Relaxed surfaces of Zn2SiS4 (I-4)

Miller indices refer to the conventional cell with roughly a = 5.3 Å, c = 10.4 Å. A slab's termination, or an adsorbate's site, needn't be the most stable one. Unless it was free, the lattice is the bulk crystal's, which may come from another functional.

A (001) slab (24 S, 6 Si and 12 Zn atoms), relaxed in r2SCAN with the first 16 atoms held:
42
Lattice="7.2903 0 0 0 7.2903 0 0 0 29.771" pbc="T T F"
Zn 5.468 1.823 12.247
Zn 1.823 5.468 12.247
S 3.56 1.692 13.578
S 0.086 1.953 13.578
S 7.205 5.337 13.578
S 3.731 5.598 13.578
Zn 0 0 14.885
Si 3.645 0 14.885
Si 0 3.645 14.885
Zn 3.645 3.645 14.885
S 5.337 0.086 16.193
S 5.598 3.56 16.193
S 1.692 3.731 16.193
S 1.953 7.205 16.193
Zn 1.823 1.823 17.524
Zn 5.468 5.468 17.524
Zn 5.468 5.468 8.019
S 0.02 1.634 8.237
S 3.626 2.012 8.237
S 3.38 5.361 8.34
S 0.265 5.574 8.34
Si 0.046 0.103 9.619
Zn 3.614 0.198 9.629
Zn 0.031 3.447 9.629
Si 3.6 3.542 9.619
S 5.328 3.748 10.898
S 5.608 7.188 10.898
S 1.702 0.11 10.974
S 1.943 3.535 10.974
S 3.535 5.347 18.797
S 0.11 5.589 18.797
S 7.188 1.683 18.873
S 3.747 1.962 18.873
Zn 0.198 3.677 20.142
Zn 3.447 7.258 20.142
Si 3.542 3.69 20.152
Si 0.103 7.245 20.152
S 5.361 3.91 21.431
S 5.575 7.025 21.431
S 2.011 3.665 21.534
S 1.634 7.271 21.534
Zn 5.468 1.823 21.752

A (110) slab (32 S, 8 Si and 16 Zn atoms), relaxed in r2SCAN:
56
Lattice="7.2903 0 0 0 10.554 0 0 0 28.5206" pbc="T T F"
S 3.462 9.509 6.82
S 7.231 3.957 6.936
Zn 2.367 7.908 7.666
S 5.227 1.377 8.443
Si 3.619 0.059 8.645
S 1.864 1.359 8.637
Si 7.21 5.017 8.586
S 5.589 6.546 8.622
S 1.689 6.363 8.985
Zn 7.097 0.431 9.161
Zn 3.75 5.401 9.255
S 3.54 9.255 10.348
S 7.165 3.951 10.486
Zn 5.437 7.903 10.532
Zn 1.758 2.628 10.571
S 0.048 9.265 10.712
S 3.747 3.85 10.893
S 5.592 1.263 12.319
Zn 3.618 10.518 12.328
Zn 7.272 5.254 12.401
S 1.953 6.548 12.393
S 1.681 1.275 12.499
Si 3.643 5.246 12.53
S 5.323 6.58 12.49
Si 7.285 10.514 12.461
Zn 5.468 2.606 14.226
S 3.572 3.954 14.222
S 7.206 9.217 14.153
Zn 1.823 7.883 14.295
S 3.719 9.231 14.299
S 0.084 3.94 14.367
S 1.968 1.303 16.03
S 5.61 6.552 16.022
Si 3.647 10.523 15.991
S 5.337 1.271 16.128
Si 0.005 5.237 16.059
Zn 0.018 10.531 16.12
Zn 3.673 5.241 16.193
S 1.699 6.54 16.202
S 3.543 9.127 17.628
S 7.243 3.988 17.808
Zn 5.533 7.905 17.95
Zn 1.853 2.626 17.989
S 0.125 9.228 18.034
S 3.751 3.978 18.173
Zn 3.541 0.125 19.266
Zn 0.194 5.708 19.36
S 5.601 1.086 19.536
S 1.702 1.269 19.899
Si 3.671 5.336 19.876
S 5.427 6.636 19.883
Si 0.08 10.294 19.935
S 2.063 6.654 20.077
Zn 4.924 2.631 20.854
S 0.059 9.234 21.585
S 3.828 4.232 21.701

A (001) slab (12 S, 3 Si and 6 Zn atoms), relaxed in r2SCAN with the first 7 atoms held:
21
Lattice="5.155 0 0 0 5.155 0 0 0 28.44" pbc="T T F"
S 3.898 1.136 12.247
S 1.257 4.019 12.247
Si 0 0 13.555
Zn 2.578 2.578 13.555
S 1.136 1.257 14.862
S 4.019 3.898 14.862
Zn 2.578 0 16.193
S 3.758 1.369 6.971
S 1.397 3.786 6.971
Zn 0 0 8.236
Si 2.578 2.578 8.254
S 1.455 1.308 9.602
S 3.7 3.847 9.602
Zn 0 2.578 10.831
S 3.848 1.448 17.568
S 1.307 3.707 17.568
Zn 0 0 18.848
Si 2.578 2.578 18.847
S 1.491 1.282 20.198
S 3.664 3.873 20.198
Zn 0 2.578 21.383

A (112) slab (16 S, 4 Si and 8 Zn atoms), relaxed in r2SCAN with the first 10 atoms held:
28
Lattice="6.4136 0 0 0 7.2903 0 0 0 25.8866" pbc="T T F"
Zn 2.27 0 10.783
Zn 5.477 1.823 10.783
Si 2.27 3.645 10.783
S 2.384 3.56 12.918
S 5.585 5.598 12.968
S 2.236 0.086 13.133
S 5.488 1.692 13.109
Si 0.198 0 13.782
Zn 0.198 3.645 13.782
Zn 3.405 5.468 13.782
S 3.433 1.606 6.816
S 6.409 0.027 6.932
S 3.413 5.535 6.942
Si 4.479 0.022 7.732
Zn 3.866 3.477 7.899
Zn 1.401 5.953 7.915
S 1.242 1.969 9.932
S 4.457 7.219 9.904
S 4.303 3.748 10.143
S 1.126 5.337 10.113
S 0.411 7.25 15.928
S 3.369 5.258 16.033
S 0.25 3.728 16.105
Zn 1.566 1.902 16.467
Si 4.689 3.899 17.057
Zn 4.785 6.83 17.124
S 3.722 1.897 17.209
S 5.053 5.102 18.729

A (103) slab (16 S, 4 Si and 8 Zn atoms), relaxed in r2SCAN with the first 12 atoms held:
28
Lattice="5.155 0 0 -2.5775 9.3615 0 0 0 24.7493" pbc="T T F"
Si 2.578 3.82 10.247
S 1.32 5.496 10.687
Zn 2.578 7.436 10.974
S 1.136 9.225 11.364
Zn 0 1.691 11.7
S 3.835 3.619 11.968
S -1.136 7.148 12.782
Si 0 8.924 13.153
S 1.32 1.238 13.593
Zn 2.578 3.178 13.879
S 1.136 4.967 14.27
Zn 2.578 6.795 14.606
S 1.268 6.47 6.89
S 4.187 0.554 7.065
Si 2.235 8.066 7.68
Zn -0.212 2.189 8.416
S 3.686 4.105 8.393
Zn 0.006 5.893 8.793
S -1.332 7.933 9.021
S 1.499 1.995 9.853
S 1.266 8.737 14.827
S 4.01 2.895 15.669
Si 0.002 4.677 16.125
S -1.266 6.4 16.462
Zn -0.228 8.463 16.624
Zn 2.235 2.536 17.246
S 1.113 4.431 17.831
S 1.587 0.583 17.958

A (112) slab (48 S, 12 Si and 24 Zn atoms), relaxed in r2SCAN with the first 30 atoms held:
84
Lattice="7.2903 0 0 0 19.2407 0 0 0 25.8866" pbc="T T F"
Zn 1.823 0.937 10.783
Zn 0 4.143 10.783
Si 3.645 4.143 10.783
Zn 1.823 7.35 10.783
Zn 0 10.557 10.783
Si 3.645 10.557 10.783
Zn 1.823 13.764 10.783
Zn 0 16.971 10.783
Si 3.645 16.971 10.783
S 3.56 4.029 12.918
S 3.56 10.443 12.918
S 3.56 16.857 12.918
S 5.598 0.829 12.968
S 5.598 7.242 12.968
S 5.598 13.656 12.968
S 1.692 0.926 13.109
S 0.086 4.177 13.133
S 1.692 7.34 13.109
S 0.086 10.591 13.133
S 1.692 13.753 13.109
S 0.086 17.005 13.133
Zn 5.468 3.008 13.782
Si 0 6.215 13.782
Zn 3.645 6.215 13.782
Zn 5.468 9.422 13.782
Si 0 12.629 13.782
Zn 3.645 12.629 13.782
Zn 5.468 15.835 13.782
Si 0 19.042 13.782
Zn 3.645 19.042 13.782
S 1.606 2.977 6.813
S 1.606 9.391 6.813
S 1.606 15.804 6.813
S 0.027 0.002 6.934
S 5.534 2.998 6.943
S 0.027 6.415 6.934
S 5.534 9.411 6.943
S 0.027 12.829 6.934
S 5.534 15.825 6.943
Si 0.023 1.933 7.732
Si 0.023 8.347 7.732
Si 0.023 14.76 7.732
Zn 3.476 2.545 7.899
Zn 5.951 5.01 7.916
Zn 3.476 8.959 7.899
Zn 5.951 11.424 7.916
Zn 3.476 15.372 7.899
Zn 5.951 17.837 7.916
S 7.22 1.957 9.904
S 1.969 5.171 9.931
S 7.22 8.37 9.904
S 1.969 11.584 9.931
S 7.22 14.784 9.904
S 1.969 17.998 9.931
S 3.748 2.11 10.144
S 5.337 5.288 10.114
S 3.748 8.524 10.144
S 5.337 11.701 10.114
S 3.748 14.937 10.144
S 5.337 18.115 10.114
S 7.249 5.994 15.927
S 7.249 12.408 15.927
S 7.249 18.821 15.927
S 5.258 3.034 16.033
S 5.258 9.448 16.033
S 5.258 15.862 16.033
S 3.73 6.153 16.105
S 3.73 12.567 16.105
S 3.73 18.981 16.105
Zn 1.902 4.84 16.465
Zn 1.902 11.254 16.465
Zn 1.902 17.667 16.465
Zn 6.825 1.616 17.124
Si 3.896 1.715 17.057
Zn 6.825 8.029 17.124
Si 3.896 8.129 17.057
Zn 6.825 14.443 17.124
Si 3.896 14.542 17.057
S 1.895 2.682 17.203
S 1.895 9.096 17.203
S 1.895 15.509 17.203
S 5.096 1.354 18.73
S 5.096 7.767 18.73
S 5.096 14.181 18.73
